Relaxed crystal structures

Ta2V3P (P63/mmc), relaxed in r2SCAN:
{"group": "P6_3/mmc", "cell": {"a": 4.941, "c": 8.128}, "sites": [["Ta", "4f", "1/3", "2/3", 0.0625], ["V", "6h", 0.8298, 0.6596, 0.25], ["P", "2a", 0, 0, 0]]}

Ta2V3Co (P63/mmc), relaxed in r2SCAN:
{"group": "P6_3/mmc", "cell": {"a": 4.948, "c": 8.118}, "sites": [["Ta", "4f", "1/3", "2/3", 0.0575], ["V", "6h", 0.8308, 0.6616, 0.25], ["Co", "2a", 0, 0, 0]]}

Ta2V3Be (P63/mmc), relaxed in r2SCAN:
{"group": "P6_3/mmc", "cell": {"a": 4.83, "c": 8.375}, "sites": [["Ta", "4f", "1/3", "2/3", 0.0583], ["V", "6h", 0.831, 0.662, 0.25], ["Be", "2a", 0, 0, 0]]}

Ta2V3Al (P63/mmc), relaxed in r2SCAN:
{"group": "P6_3/mmc", "cell": {"a": 4.912, "c": 8.626}, "sites": [["Ta", "4f", "1/3", "2/3", 0.062], ["V", "6h", 0.8281, 0.6562, 0.25], ["Al", "2a", 0, 0, 0]]}

TaVAl (Cmcm), relaxed in r2SCAN:
{"group": "Cmcm", "cell": {"a": 4.957, "b": 8.951, "c": 8.307}, "sites": [["Ta", "8f", 0, 0.3338, 0.0601], ["V", "8g", 0.264, 0.0851, 0.25], ["Al", "4a", 0, 0, 0], ["Al", "4c", 0, 0.8319, 0.25]]}

Ta2V2GaAl (Cmcm), relaxed in r2SCAN:
{"group": "Cmcm", "cell": {"a": 4.975, "b": 8.919, "c": 8.232}, "sites": [["Ta", "8f", 0, 0.3357, 0.0623], ["V", "8g", 0.2625, 0.0852, 0.25], ["Ga", "4a", 0, 0, 0], ["Al", "4c", 0, 0.8305, 0.25]]}

Ta4V5Al3 (Amm2), relaxed in r2SCAN:
{"group": "Amm2", "cell": {"a": 8.42, "b": 4.917, "c": 8.826}, "sites": [["Ta", "4c", 0.1894, 0, 0.334], ["Ta", "4c", 0.3099, 0, 0.6699], ["V", "4d", 0, 0.262, 0.0889], ["V", "4e", 0.5, 0.2631, 0.9183], ["V", "2b", 0.5, 0, 0.1793], ["Al", "2a", 0, 0, 0.8363], ["Al", "4c", 0.2514, 0, 0.0069]]}
